Relaxed structures from a DFT study of these cases:
- a Si dangling bond (backed by two Si and one O) with added H near the interface of HfO2/nitrided SiO2 on Si(001)
- a Si dangling bond (backed by two Si and one O) near the interface of HfO2/nitrided SiO2 on Si(001)

They can include metastable forms and reference structures, such as a clean host or a free molecule. Learned potentials proposed many of the starting structures, and made any amorphous part.

A periodic cell (H5Hf33N8O122Si124, net moment 1 μB), relaxed in r2SCAN:
292
Lattice="10.8885 0 0 0 10.8885 0 0.129 1.8907 38.3862" pbc="T T T"
O 2.28 8.226 0.043
Si 1.697 2.223 0.246
Si 6.541 1.241 0.285
Si 10.02 4.975 0.327
Si 7.043 7.462 0.308
Si 9.173 9.765 0.319
Si 4.745 10.529 0.394
Si 3.874 4.436 0.498
Si 1.258 7.156 0.808
Si 2.837 0.53 1.474
Si 5.568 3.136 1.482
Si 0.091 3.26 1.639
Si 8.29 5.949 1.594
Si 5.508 8.671 1.645
Si 8.145 0.41 1.769
Si 10.786 8.735 1.756
Si 2.757 5.852 1.986
Si 4.139 1.849 2.942
Si 6.92 4.532 2.874
Si 1.432 10.1 2.925
Si 9.585 1.864 2.964
Si 4.163 7.34 3.081
Si 9.484 7.322 3.112
Si 6.823 9.937 3.141
Si 1.349 4.504 3.219
Si 0.079 0.534 4.344
Si 8.217 3.214 4.341
Si 5.624 5.939 4.285
Si 5.442 0.487 4.378
Si 2.782 3.108 4.399
Si 2.746 8.719 4.364
Si 10.869 5.95 4.454
Si 8.173 8.641 4.511
Si 4.413 4.345 5.492
Si 6.855 1.835 5.702
Si 1.325 7.403 5.728
Si 9.579 10.066 5.734
Si 1.4 1.836 5.807
Si 9.517 4.574 5.785
Si 6.833 7.269 5.831
Si 4.085 10.05 5.774
H 3.477 5.319 6.378
Si 8.202 0.505 7.075
Si 5.546 3.161 7.112
Si 10.908 3.228 7.128
Si 5.444 8.672 7.125
Si 10.879 8.71 7.117
Si 2.738 0.486 7.174
Si 8.195 5.93 7.181
Si 2.504 6.217 7.321
Si 4.103 1.891 8.491
Si 9.516 1.865 8.475
Si 1.337 4.606 8.528
Si 6.804 4.584 8.495
Si 9.578 7.313 8.513
Si 1.35 10.021 8.502
Si 6.837 10.052 8.469
Si 4.105 7.367 8.55
Si 5.477 0.54 9.848
Si 10.878 0.512 9.829
Si 8.176 3.252 9.838
Si 8.178 8.666 9.833
Si 2.753 3.277 9.858
Si 5.437 5.926 9.858
Si 0.047 5.97 9.925
Si 2.686 8.665 9.867
Si 4.05 10.043 11.129
Si 1.33 1.919 11.158
Si 6.797 1.967 11.227
Si 9.545 4.586 11.214
Si 6.831 7.274 11.187
Si 9.559 10.002 11.196
Si 4.067 4.641 11.293
Si 1.45 7.284 11.334
Si 5.343 8.591 12.433
Si 2.695 11.428 12.438
Si 8.194 11.441 12.447
Si 10.9 3.258 12.6
Si 8.233 5.945 12.582
Si 0.045 8.652 12.608
Si 5.437 3.339 12.67
Si 2.812 5.967 12.821
Si 6.689 10.084 13.547
Si 3.963 1.905 13.838
Si 9.523 1.816 13.895
Si 1.42 10.063 13.868
Si 9.613 7.288 14.004
Si 1.341 4.584 14.108
Si 6.85 4.716 14.067
Si 4.287 7.336 14.195
Si 7.802 8.515 14.749
Si 5.181 11.179 14.944
Si 8.351 3.348 15.22
Si 3.008 9.014 15.236
Si 0.193 11.529 15.212
Si 2.394 2.86 15.316
Si 6.469 6.72 15.371
Si 10.574 5.617 15.498
O 9.486 4.428 15.605
O 4.136 10.134 15.64
O 1.256 1.75 15.801
O 5.983 1.009 16.129
H 7.956 9.169 16.055
O 10.35 10.71 16.425
H 3.072 3.357 16.534
O 7.843 2.744 16.65
O 2.259 8.589 16.626
O 7.255 6.727 16.909
O 10.78 5.884 17.111
Si 6.998 1.503 17.249
O 7.984 11.164 17.598
Si 9.398 10.381 17.68
O 2.28 6.279 17.824
O 4.453 7.823 17.826
O 9.239 8.745 17.822
Si 2.82 7.793 17.935
Si 7.968 7.73 18.029
O 6.045 2.009 18.45
Si 0.865 5.698 18.4
O 6.809 8.759 18.484
O 1.398 4.171 18.789
O 4.203 3.956 18.869
O 10.098 11.015 19.003
Si 5.411 8.233 19.072
Si 5.632 3.303 19.303
O 8.286 6.734 19.318
N 2.391 8.341 19.453
N 6.885 4.342 19.584
Si 2.783 4.224 19.659
O 0.257 6.409 19.737
O 2.711 11.083 19.843
O 5.711 6.889 19.945
O 4.815 9.429 19.965
Si 7.012 5.93 20.076
Si 3.212 9.586 20.231
O 8.385 1.916 20.298
Si 9.577 11.762 20.328
O 2.778 5.528 20.583
O 2.834 2.895 20.682
O 0.074 1.699 20.901
O 5.474 2.695 20.919
O 9.779 4.237 21.098
Hf 1.797 7.293 21.204
Hf 7.732 3.539 21.445
O 9.386 10.609 21.432
Hf 9.739 6.344 21.496
O 10.768 8.274 21.592
Hf 1.925 11.545 21.581
Si 4.074 2.77 21.742
N 7.572 5.703 21.68
Si 10.597 3.042 21.872
N 2.68 9.447 21.866
O 8.327 8.222 21.965
Si 9.578 9.211 22.179
O 0.636 5.899 22.315
O 3.597 1.404 22.493
O 1.068 3.334 22.627
O 9.324 2.51 22.732
O 4.074 3.986 22.808
O 2.984 6.757 22.866
O 5.476 8.174 23.04
Hf 7.114 7.15 23.252
O 7 3.41 23.392
Hf 2.147 4.955 23.415
O 1.351 11.316 23.501
O 9.217 6.351 23.659
Hf 3.645 8.543 23.669
O 9.695 9.593 23.756
O 1.445 8.374 24.307
Hf 8.358 2.31 24.545
Hf 3.066 1.279 24.587
O 4.935 2.119 24.626
Hf 5.346 4.134 24.552
O 6.379 5.888 24.763
O 7.098 11.578 24.757
Hf 0.559 9.999 24.945
O 2.044 3.023 25.049
O 1.082 5.651 24.984
O 3.588 10.281 25.03
O 3.605 4.931 25.143
O 7.499 8.3 25.059
O 9.813 11.84 25.075
O 9.908 3.664 25.177
Hf 9.937 5.653 25.342
Hf 8.307 10.102 25.344
O 3.743 7.657 25.507
Hf 0.326 2.297 25.965
Hf 1.943 7.239 26.003
O 1.492 11.506 26.008
O 9.943 9.491 26.294
O 7.715 2.586 26.442
Hf 5.775 1.421 26.473
Hf 6.917 6.863 26.542
O 5.331 3.601 26.616
O 8.487 5.734 26.635
O 3.653 1.621 26.699
Hf 3.215 3.791 26.843
O 1.427 9.075 26.755
O 10.866 6.704 27.045
Hf 3.062 10.4 27.192
O 5.582 8.195 27.329
O 7.697 10.895 27.271
O 10.224 1.807 27.629
O 1.396 3.242 27.59
O 2.619 5.941 27.636
O 5.094 10.639 27.551
O 5.845 5.77 27.92
O 8.096 8.215 28.001
Hf 10.086 8.496 27.993
Hf 8.288 1.812 28.271
O 6.209 1.956 28.424
Hf 6.567 9.556 28.531
Hf 4.389 7.178 28.614
O 3.085 8.795 28.628
O 1.921 11.236 28.662
O 3.877 3.818 28.84
Hf 5.93 3.92 28.803
Hf 0.896 5.743 28.861
Hf 0.724 1.975 29.195
O 7.921 3.608 29.324
O 10.311 10.031 29.263
O 0.559 7.68 29.357
O 10.698 4.095 29.512
O 5.608 8.319 29.834
Hf 1.529 9.599 29.928
O 9.529 1.71 29.985
O 4.631 6.056 30.324
O 7.362 10.495 30.263
O 2.053 5.674 30.365
O 1.982 2.882 30.599
Hf 3.418 4.378 30.797
O 5.524 3.588 30.886
Hf 9.293 3.708 30.886
O 0.851 11.608 30.933
O 8.805 5.604 31.117
O 3.023 9.8 31.152
Hf 9.73 10.917 31.211
O 0.185 9.279 31.645
Hf 5.466 7.469 31.723
Si 6.696 10.668 31.841
Si 6.045 2.67 32.148
N 5.548 11.96 32.056
O 7.732 2.77 32.301
O 0.134 4.11 32.336
Hf 1.182 2.262 32.396
N 5.713 9.384 32.374
Si 8.463 6.399 32.489
O 9.111 7.905 32.516
N 10.126 1.703 32.614
O 6.887 6.491 32.63
O 0.542 6.677 32.591
Hf 3.997 10.472 32.639
N 8.163 10.975 32.65
Si 10.71 8.134 32.716
O 3.082 3.861 32.812
O 3.986 6.949 32.889
Si 8.589 12.475 33.288
Si 10.876 5.355 33.361
O 5.578 3.45 33.495
O 2.602 12.046 33.486
O 9.279 5.584 33.653
O 2.918 9.482 33.984
Si 4.142 3.879 34.072
O 0.309 8.647 34.165
Si 3.963 6.801 34.49
O 1.05 2.526 34.845
O 0.711 5.056 34.781
Si 1.811 8.632 34.775
O 8.276 1.878 34.87
O 4.241 5.26 34.868
Si 2.502 1.753 35.011
O 2.477 7.175 35.021
O 3.684 2.811 35.207
O 5.139 7.687 35.205
Si 0.441 3.791 35.753
O 9.742 3.702 35.961
O 1.594 9.286 36.224
Si 8.688 2.519 36.316
O 2.521 11.679 36.266
O 4.252 9.707 36.603
Si 5.141 8.349 36.677
Si 2.74 10.2 36.868
O 7.401 3.094 37.146
O 1.216 3.732 37.151
O 6.589 8.738 37.279
O 9.572 12.398 37.255
H 9.654 6.339 37.414
H 4.674 12.058 37.361
O 4.461 7.272 37.654
O 8.252 10.491 38.249
O 2.932 5.258 38.268
O 0.432 7.984 38.367

A periodic cell (H5Hf33N8O122Si124, charge -1), relaxed in r2SCAN:
292
Lattice="10.8885 0 0 0 10.8885 0 0.129 1.8907 38.3862" pbc="T T T"
O 0.256 6.117 -0.001
O 2.257 8.236 0.044
Si 6.533 1.263 0.299
Si 1.688 2.24 0.259
Si 7.029 7.478 0.323
Si 9.165 9.771 0.328
Si 9.979 4.991 0.36
Si 4.726 10.564 0.426
Si 3.861 4.452 0.502
Si 1.234 7.167 0.823
Si 2.828 0.575 1.522
Si 5.556 3.164 1.502
Si 0.076 3.271 1.644
Si 8.247 5.966 1.637
Si 5.496 8.691 1.652
Si 8.139 0.421 1.772
Si 10.779 8.756 1.77
Si 2.749 5.869 1.986
Si 6.873 4.552 2.936
Si 1.426 10.116 2.945
Si 4.138 1.902 2.99
Si 9.575 1.875 2.975
Si 9.477 7.337 3.123
Si 4.159 7.357 3.088
Si 6.819 9.95 3.147
Si 1.35 4.506 3.216
Si 0.076 0.548 4.362
Si 5.444 0.504 4.384
Si 8.209 3.222 4.358
Si 5.54 5.942 4.37
Si 10.877 5.962 4.444
Si 2.737 8.725 4.373
Si 2.801 3.191 4.472
Si 8.169 8.651 4.524
Si 6.829 1.861 5.723
Si 1.393 7.332 5.744
Si 9.593 10.058 5.746
Si 1.411 1.849 5.814
Si 4.161 4.608 5.764
Si 9.538 4.578 5.777
Si 6.832 7.276 5.846
Si 4.09 10.06 5.77
Si 8.204 0.515 7.088
Si 0.037 3.238 7.145
Si 5.501 3.227 7.118
Si 2.779 5.974 7.101
Si 0.032 8.681 7.111
Si 5.453 8.7 7.133
Si 2.754 0.491 7.183
Si 8.229 5.93 7.172
Si 4.127 1.888 8.505
Si 9.545 1.85 8.482
Si 6.891 4.542 8.476
Si 1.423 4.615 8.48
Si 9.597 7.312 8.513
Si 4.079 7.363 8.471
Si 1.359 10.018 8.501
Si 6.862 10.044 8.483
H 4.302 4.789 8.679
Si 5.267 5.727 9.667
Si 8.224 3.228 9.845
Si 2.697 8.646 9.834
Si 8.159 8.613 9.849
Si 10.879 11.367 9.836
Si 5.491 0.523 9.853
Si 2.763 3.261 9.867
Si 0.092 5.954 9.883
Si 6.76 7.144 11.093
Si 4.073 9.998 11.119
Si 1.348 1.886 11.153
Si 6.814 1.955 11.229
Si 9.596 4.571 11.199
Si 9.548 9.963 11.188
Si 4.054 4.597 11.343
Si 1.472 7.265 11.319
Si 5.377 8.53 12.4
Si 2.713 11.386 12.43
Si 8.197 11.412 12.448
Si 8.242 5.937 12.528
Si 10.924 3.228 12.598
Si 0.051 8.621 12.592
Si 5.455 3.315 12.692
Si 2.818 5.939 12.836
Si 6.689 10.043 13.538
Si 3.984 1.863 13.84
Si 9.534 1.795 13.889
Si 1.425 10.028 13.859
Si 6.891 4.702 14.045
Si 9.622 7.244 13.983
Si 1.35 4.554 14.116
Si 4.303 7.311 14.183
Si 7.823 8.485 14.734
Si 5.18 11.125 14.949
Si 8.369 3.332 15.211
Si 3.01 8.971 15.223
Si 0.206 11.507 15.2
Si 2.411 2.825 15.309
Si 6.486 6.697 15.355
Si 10.579 5.585 15.493
O 9.504 4.388 15.671
O 4.123 10.095 15.655
O 1.272 1.718 15.804
H 7.989 9.133 16.047
O 5.973 0.917 16.169
O 10.361 10.7 16.431
H 3.087 3.313 16.534
O 7.811 2.717 16.625
O 2.262 8.532 16.621
O 7.264 6.711 16.92
O 10.805 5.887 17.112
Si 6.993 1.475 17.243
O 8.003 11.165 17.634
Si 9.413 10.372 17.681
O 4.465 7.809 17.836
O 9.255 8.736 17.842
O 2.312 6.242 17.874
Si 2.834 7.768 17.932
Si 7.98 7.721 18.017
O 6.046 2.005 18.449
Si 0.87 5.683 18.4
O 6.825 8.751 18.494
O 1.387 4.154 18.818
O 4.202 3.958 18.894
O 10.12 11 19.013
Si 5.425 8.229 19.071
Si 5.636 3.297 19.298
O 8.298 6.731 19.328
N 2.405 8.327 19.454
N 6.887 4.34 19.589
Si 2.777 4.211 19.677
O 0.265 6.405 19.741
O 2.718 11.075 19.836
O 5.718 6.889 19.958
O 4.825 9.426 19.965
Si 7.018 5.93 20.073
Si 3.223 9.579 20.225
O 8.399 1.92 20.299
Si 9.586 11.758 20.321
O 2.762 5.491 20.64
O 2.842 2.866 20.689
O 0.081 1.697 20.904
O 5.488 2.686 20.922
O 9.783 4.238 21.092
Hf 1.796 7.3 21.199
Hf 7.734 3.537 21.437
O 9.378 10.619 21.441
Hf 9.742 6.348 21.467
O 10.769 8.284 21.581
Hf 1.938 11.55 21.569
Si 4.089 2.757 21.743
N 7.58 5.702 21.679
Si 10.601 3.043 21.866
N 2.688 9.449 21.862
O 8.329 8.225 21.961
Si 9.579 9.216 22.174
O 0.627 5.914 22.319
O 3.614 1.392 22.497
O 1.071 3.343 22.621
O 9.332 2.516 22.734
O 4.082 3.977 22.807
O 2.991 6.77 22.864
O 5.487 8.178 23.044
Hf 7.125 7.145 23.245
O 7.003 3.409 23.39
Hf 2.154 4.966 23.385
O 1.359 11.32 23.495
O 9.213 6.359 23.663
Hf 3.655 8.55 23.661
O 9.7 9.592 23.754
O 1.449 8.378 24.301
Hf 8.363 2.313 24.54
Hf 5.35 4.135 24.548
Hf 3.068 1.279 24.584
O 4.94 2.12 24.628
O 6.383 5.888 24.762
O 7.103 11.579 24.754
Hf 0.564 10.003 24.938
O 1.09 5.651 24.971
O 3.593 10.284 25.031
O 2.049 3.02 25.052
O 3.608 4.931 25.135
O 7.503 8.302 25.061
O 9.819 11.842 25.071
O 9.911 3.665 25.177
Hf 9.945 5.655 25.333
Hf 8.313 10.103 25.339
O 3.749 7.661 25.503
Hf 0.33 2.299 25.963
Hf 1.949 7.238 25.99
O 1.495 11.506 26.006
O 9.95 9.497 26.292
O 7.718 2.588 26.439
Hf 5.778 1.421 26.47
Hf 6.924 6.863 26.537
O 5.334 3.603 26.614
O 8.497 5.739 26.631
O 3.657 1.622 26.7
Hf 3.218 3.794 26.836
O 1.433 9.074 26.75
O 10.875 6.705 27.037
Hf 3.065 10.402 27.189
O 5.59 8.196 27.327
O 7.701 10.897 27.269
O 5.098 10.639 27.549
O 10.229 1.81 27.627
O 1.399 3.25 27.589
O 2.625 5.943 27.63
O 5.853 5.772 27.921
O 8.105 8.217 28.002
Hf 10.094 8.498 27.988
Hf 8.291 1.816 28.267
O 6.212 1.958 28.422
Hf 6.573 9.558 28.529
Hf 4.393 7.182 28.61
O 3.088 8.797 28.627
O 1.923 11.239 28.659
O 3.88 3.821 28.837
Hf 5.932 3.921 28.8
Hf 0.9 5.741 28.853
Hf 0.728 1.981 29.196
O 7.924 3.607 29.324
O 10.315 10.032 29.261
O 0.563 7.679 29.351
O 10.702 4.093 29.513
O 5.611 8.324 29.831
Hf 1.532 9.604 29.926
O 9.53 1.71 29.981
O 4.63 6.063 30.322
O 7.364 10.5 30.261
O 2.053 5.675 30.359
O 1.988 2.885 30.6
Hf 3.421 4.383 30.796
O 5.526 3.594 30.883
Hf 9.297 3.704 30.891
O 0.851 11.614 30.933
O 8.806 5.601 31.11
O 3.028 9.816 31.144
Hf 9.731 10.923 31.211
O 0.189 9.282 31.641
Hf 5.466 7.477 31.723
Si 6.697 10.676 31.84
Si 6.046 2.678 32.147
N 5.55 11.968 32.054
O 7.732 2.777 32.299
O 0.136 4.118 32.335
Hf 1.183 2.272 32.401
N 5.714 9.393 32.371
Si 8.466 6.402 32.48
O 9.114 7.908 32.5
N 10.123 1.716 32.605
O 6.89 6.496 32.621
O 0.543 6.68 32.589
Hf 3.995 10.479 32.642
N 8.165 10.984 32.648
Si 10.712 8.137 32.712
O 3.084 3.872 32.809
O 3.989 6.957 32.888
Si 8.589 12.484 33.292
Si 10.877 5.361 33.365
O 5.577 3.46 33.49
O 2.606 12.056 33.483
O 9.279 5.59 33.647
O 2.905 9.484 33.966
Si 4.142 3.89 34.073
O 0.303 8.651 34.161
Si 3.965 6.814 34.493
O 1.05 2.537 34.834
O 0.709 5.061 34.784
Si 1.806 8.638 34.775
O 8.276 1.89 34.868
O 4.245 5.271 34.864
Si 2.5 1.762 35.012
O 2.473 7.181 35.011
O 3.684 2.819 35.202
O 5.136 7.708 35.2
Si 0.44 3.795 35.762
O 9.74 3.705 35.957
O 1.589 9.293 36.218
Si 8.68 2.527 36.328
O 2.51 11.682 36.257
O 4.239 9.715 36.599
Si 5.135 8.36 36.684
Si 2.73 10.207 36.878
O 7.393 3.106 37.146
O 1.223 3.729 37.15
O 6.579 8.751 37.285
O 9.564 12.4 37.253
H 9.61 6.366 37.442
H 4.625 12.102 37.393
O 4.448 7.269 37.635
O 8.253 10.491 38.247
O 2.92 5.274 38.261

A periodic cell (H5Hf33N8O122Si124, charge +1), relaxed in HSE06:
292
Lattice="10.8885 0 0 0 10.8885 0 0.129 1.8907 38.3862" pbc="T T T"
O 0.229 6.125 0.024
O 2.234 8.258 0.049
Si 6.526 1.264 0.29
Si 1.674 2.246 0.26
Si 7.02 7.478 0.326
Si 9.153 9.781 0.325
Si 9.958 4.998 0.36
Si 4.712 10.575 0.425
Si 3.857 4.451 0.515
Si 1.221 7.183 0.804
Si 2.818 0.584 1.522
Si 5.549 3.156 1.502
Si 0.062 3.284 1.643
Si 8.236 5.972 1.645
Si 5.486 8.706 1.644
Si 8.127 0.431 1.77
Si 10.767 8.765 1.763
Si 2.728 5.88 1.979
Si 6.862 4.553 2.926
Si 1.41 10.127 2.931
Si 4.123 1.913 2.978
Si 9.561 1.887 2.966
Si 4.144 7.371 3.067
Si 9.464 7.354 3.115
Si 6.802 9.966 3.139
Si 1.326 4.523 3.211
Si 0.062 0.558 4.344
Si 8.2 3.236 4.349
Si 5.53 5.957 4.34
Si 2.729 8.74 4.349
Si 5.434 0.532 4.367
Si 2.777 3.195 4.447
Si 10.848 5.972 4.44
Si 8.157 8.67 4.508
Si 6.828 1.875 5.711
Si 4.155 4.609 5.714
Si 1.368 7.36 5.711
Si 4.066 10.099 5.736
Si 9.58 10.072 5.726
Si 1.391 1.863 5.791
Si 9.511 4.592 5.782
Si 6.82 7.282 5.813
Si 2.72 5.932 7.025
Si 8.197 0.525 7.075
Si 5.472 3.226 7.088
Si 10.909 3.243 7.125
Si 10.904 8.697 7.095
Si 5.471 8.753 7.063
Si 2.732 0.513 7.16
Si 8.197 5.959 7.173
Si 3.881 7.533 8.251
Si 4.116 1.892 8.485
Si 9.532 1.866 8.464
Si 6.857 4.538 8.46
Si 1.398 4.616 8.472
Si 9.6 7.316 8.499
Si 1.328 10.055 8.473
Si 6.851 10.067 8.476
H 4.899 6.806 9.23
Si 5.492 0.547 9.841
Si 10.879 0.52 9.824
Si 8.213 3.233 9.837
Si 2.755 3.263 9.84
Si 2.64 8.69 9.839
Si 8.21 8.667 9.82
Si 0.091 5.968 9.879
Si 5.677 5.713 10.088
Si 4.083 10.01 11.086
Si 1.351 1.903 11.15
Si 6.82 1.959 11.221
Si 9.604 4.573 11.182
Si 9.585 9.996 11.194
Si 4.047 4.587 11.329
Si 1.468 7.266 11.317
Si 6.936 7.29 11.256
Si 5.363 8.576 12.423
Si 2.719 11.39 12.403
Si 8.22 11.435 12.435
Si 0.046 3.245 12.592
Si 8.323 5.917 12.6
Si 0.079 8.643 12.599
Si 5.467 3.308 12.679
Si 2.836 5.971 12.827
Si 6.712 10.08 13.523
Si 3.975 1.869 13.809
Si 9.548 1.81 13.882
Si 1.451 10.054 13.861
Si 6.884 4.703 14.043
Si 9.671 7.276 14.011
Si 1.367 4.572 14.101
Si 4.319 7.335 14.191
Si 7.834 8.497 14.699
Si 5.21 11.174 14.932
Si 8.373 3.337 15.208
Si 3.041 9.014 15.237
Si 0.21 11.518 15.205
Si 2.421 2.839 15.296
Si 6.491 6.715 15.324
O 9.513 4.421 15.539
Si 10.607 5.601 15.503
O 4.179 10.123 15.624
O 1.276 1.742 15.769
H 7.972 9.155 16.002
O 6 1.061 16.08
O 10.359 10.706 16.407
H 3.12 3.326 16.503
O 7.869 2.746 16.634
O 2.279 8.597 16.607
O 7.252 6.734 16.846
O 10.782 5.844 17.107
Si 7.009 1.511 17.23
O 7.981 11.155 17.534
Si 9.394 10.378 17.66
O 2.259 6.292 17.78
O 4.446 7.804 17.807
O 9.216 8.744 17.772
Si 2.817 7.792 17.927
Si 7.951 7.725 17.994
O 6.061 2.003 18.428
Si 0.876 5.689 18.401
O 6.788 8.747 18.436
O 4.217 3.93 18.837
O 1.426 4.166 18.757
O 10.075 11.016 18.98
Si 5.406 8.212 19.053
Si 5.638 3.287 19.301
O 8.269 6.719 19.256
N 2.387 8.341 19.436
Si 2.807 4.222 19.634
N 6.891 4.323 19.583
O 0.263 6.392 19.728
O 2.727 11.074 19.845
O 5.723 6.873 19.916
O 4.818 9.406 19.946
Si 7.025 5.917 20.055
Si 3.219 9.575 20.218
O 8.392 1.897 20.303
Si 9.582 11.747 20.329
O 2.806 5.55 20.514
O 2.841 2.916 20.672
O 0.08 1.674 20.903
O 5.466 2.679 20.903
O 9.789 4.216 21.108
Hf 1.813 7.27 21.194
Hf 7.749 3.532 21.444
O 9.412 10.572 21.408
Hf 9.754 6.324 21.529
O 10.779 8.243 21.605
Hf 1.932 11.501 21.589
Si 4.07 2.764 21.732
N 7.591 5.699 21.656
Si 10.605 3.017 21.877
N 2.686 9.424 21.85
O 8.345 8.199 21.968
Si 9.592 9.189 22.182
O 0.664 5.87 22.301
O 3.59 1.401 22.482
O 1.069 3.313 22.634
O 9.328 2.487 22.728
O 4.081 3.972 22.803
O 2.987 6.734 22.855
O 5.478 8.152 23.041
Hf 7.116 7.141 23.254
O 7.014 3.403 23.386
Hf 2.152 4.932 23.431
O 1.371 11.293 23.507
O 9.23 6.321 23.65
Hf 3.646 8.519 23.675
O 9.705 9.588 23.752
O 1.461 8.363 24.313
Hf 8.365 2.292 24.542
Hf 3.078 1.262 24.59
O 4.945 2.108 24.627
Hf 5.354 4.118 24.55
O 6.386 5.877 24.76
O 7.112 11.563 24.759
O 1.083 5.644 24.987
Hf 0.571 9.985 24.952
O 3.595 10.267 25.034
O 2.052 3.007 25.052
O 3.611 4.905 25.14
O 7.503 8.287 25.053
O 9.82 11.825 25.081
O 9.91 3.65 25.183
Hf 9.939 5.638 25.347
Hf 8.315 10.09 25.352
O 3.744 7.632 25.5
Hf 0.335 2.284 25.965
Hf 1.946 7.227 26.012
O 1.503 11.495 26.008
O 9.952 9.462 26.287
O 7.71 2.581 26.429
Hf 5.781 1.412 26.477
Hf 6.909 6.86 26.544
O 5.332 3.592 26.618
O 8.489 5.747 26.629
O 3.66 1.608 26.696
Hf 3.222 3.775 26.845
O 1.44 9.067 26.755
O 10.871 6.688 27.047
Hf 3.067 10.393 27.202
O 5.58 8.188 27.345
O 7.699 10.892 27.277
O 10.234 1.805 27.626
O 1.4 3.231 27.59
O 2.615 5.931 27.636
O 5.099 10.634 27.558
O 5.847 5.765 27.932
O 8.092 8.217 27.995
Hf 10.083 8.481 27.996
Hf 8.294 1.825 28.256
O 6.222 1.954 28.421
Hf 6.567 9.552 28.54
Hf 4.395 7.168 28.635
O 3.087 8.788 28.643
O 1.92 11.22 28.673
O 3.882 3.818 28.841
Hf 5.934 3.912 28.808
Hf 0.895 5.729 28.866
Hf 0.725 1.968 29.193
O 7.922 3.599 29.337
O 10.312 10.012 29.267
O 0.552 7.666 29.353
O 10.705 4.074 29.532
O 5.621 8.303 29.842
Hf 1.522 9.587 29.936
O 9.523 1.696 29.965
O 4.641 6.048 30.346
O 7.373 10.474 30.285
O 2.064 5.67 30.354
O 1.988 2.867 30.607
Hf 3.418 4.37 30.796
O 5.505 3.566 30.891
Hf 9.3 3.677 30.909
O 0.829 11.607 30.939
O 8.824 5.576 31.162
O 2.993 9.787 31.188
Hf 9.713 10.919 31.2
O 0.155 9.271 31.646
Hf 5.491 7.46 31.731
Si 6.7 10.658 31.855
N 5.542 11.94 32.062
Si 6.023 2.652 32.153
O 7.7 2.767 32.308
Hf 1.174 2.267 32.386
O 0.159 4.121 32.357
N 5.714 9.378 32.382
Si 8.477 6.38 32.523
N 10.089 1.763 32.563
O 0.544 6.684 32.632
O 9.114 7.889 32.563
Hf 4.001 10.462 32.648
O 6.902 6.483 32.652
Si 10.708 8.139 32.737
N 8.165 10.979 32.663
O 3.075 3.861 32.815
O 4.01 6.968 32.905
Si 8.572 12.492 33.276
Si 10.884 5.355 33.385
O 5.552 3.417 33.506
O 2.579 12.051 33.492
O 9.291 5.571 33.691
O 2.951 9.506 34.047
Si 4.125 3.875 34.075
O 0.337 8.679 34.166
Si 3.972 6.8 34.496
O 0.711 5.045 34.809
Si 1.831 8.633 34.785
O 8.283 1.901 34.868
O 1.02 2.508 34.882
O 4.25 5.258 34.864
Si 2.481 1.75 35.013
O 2.484 7.17 35.015
O 3.647 2.822 35.217
O 5.134 7.687 35.237
Si 0.431 3.784 35.774
O 9.735 3.713 36.01
Si 8.67 2.533 36.317
O 1.608 9.246 36.255
O 2.522 11.663 36.258
Si 5.14 8.35 36.699
O 4.255 9.708 36.673
Si 2.733 10.195 36.876
O 7.383 3.103 37.159
O 1.202 3.732 37.18
O 6.587 8.74 37.307
O 9.534 12.398 37.264
H 4.597 12.12 37.398
H 9.575 6.372 37.453
O 4.481 7.268 37.685
O 2.913 5.275 38.3
O 8.251 10.486 38.291
